Relaxed structures: Pmn21 Te2SO7(010) on P42/mnm TiO2(100)

1 cell of Te2SO7(010) on 3 of TiO2(100), with [001] along [010]; the film is strained by +0.5% and −0.2% in the plane and −0.6% along its normal. The learned potential PET-MAD placed the film on the substrate, for up to three pairs of terminations. DFT then relaxed up to 6 Å on each side of the interface, with the rest of the substrate held and the rest of the film rigid, and the same atoms of each slab alone.

The strained slab of Pmn21 Te2SO7(010) alone (42 O, 6 S and 12 Te atoms), relaxed in r2SCAN+rVV10:
60
Lattice="0 4.5875 0 -8.8722 0 0 0 0 36" pbc="T T F"
O -3.164 1.01 6.55
S -3.164 1.621 7.827
O -4.381 2.489 8.041
O -1.946 2.486 8.044
O -3.166 0.625 8.973
Te -1.432 3.646 9.82
Te -4.898 3.651 9.812
O -5.603 1.981 10.412
O -0.735 1.976 10.423
O -3.167 3.156 10.492
O -7.601 0.874 11.74
O -5.209 4.263 11.718
O -1.122 4.259 11.724
Te -5.824 1.368 12.317
Te -0.504 1.361 12.329
O -3.16 1.204 13.305
O -7.582 2.94 13.431
O -8.833 0.239 14.236
O -6.386 0.279 14.247
S -7.596 4.011 14.439
S -3.161 1.715 14.674
O -4.399 2.531 14.867
O -1.949 2.568 14.866
O -3.151 0.639 15.679
O -7.604 3.496 15.805
Te -4.941 3.652 16.742
Te -1.386 3.684 16.795
O -5.565 1.927 17.305
O -0.885 1.929 17.356
O -3.183 3.195 17.356
O -7.621 0.901 18.641
O -5.318 4.224 18.637
O -1.125 4.223 18.693
Te -5.824 1.389 19.202
Te -0.506 1.362 19.254
O -3.179 1.204 20.197
O -7.582 2.94 20.32
O -8.833 0.239 21.125
O -6.386 0.279 21.136
S -7.596 4.011 21.328
S -3.161 1.715 21.563
O -4.399 2.531 21.757
O -1.949 2.568 21.755
O -3.151 0.639 22.569
O -7.604 3.496 22.694
Te -4.947 3.648 23.664
Te -1.386 3.653 23.686
O -5.579 1.961 24.268
O -0.766 1.958 24.284
O -3.168 3.142 24.254
O -7.604 0.845 25.523
O -5.162 4.264 25.581
O -1.177 4.263 25.601
Te -0.467 1.349 26.206
Te -5.861 1.351 26.19
O -7.599 2.913 27.065
O -8.817 0.193 27.978
O -6.374 0.192 27.966
S -7.594 3.917 28.191
O -7.589 3.333 29.481
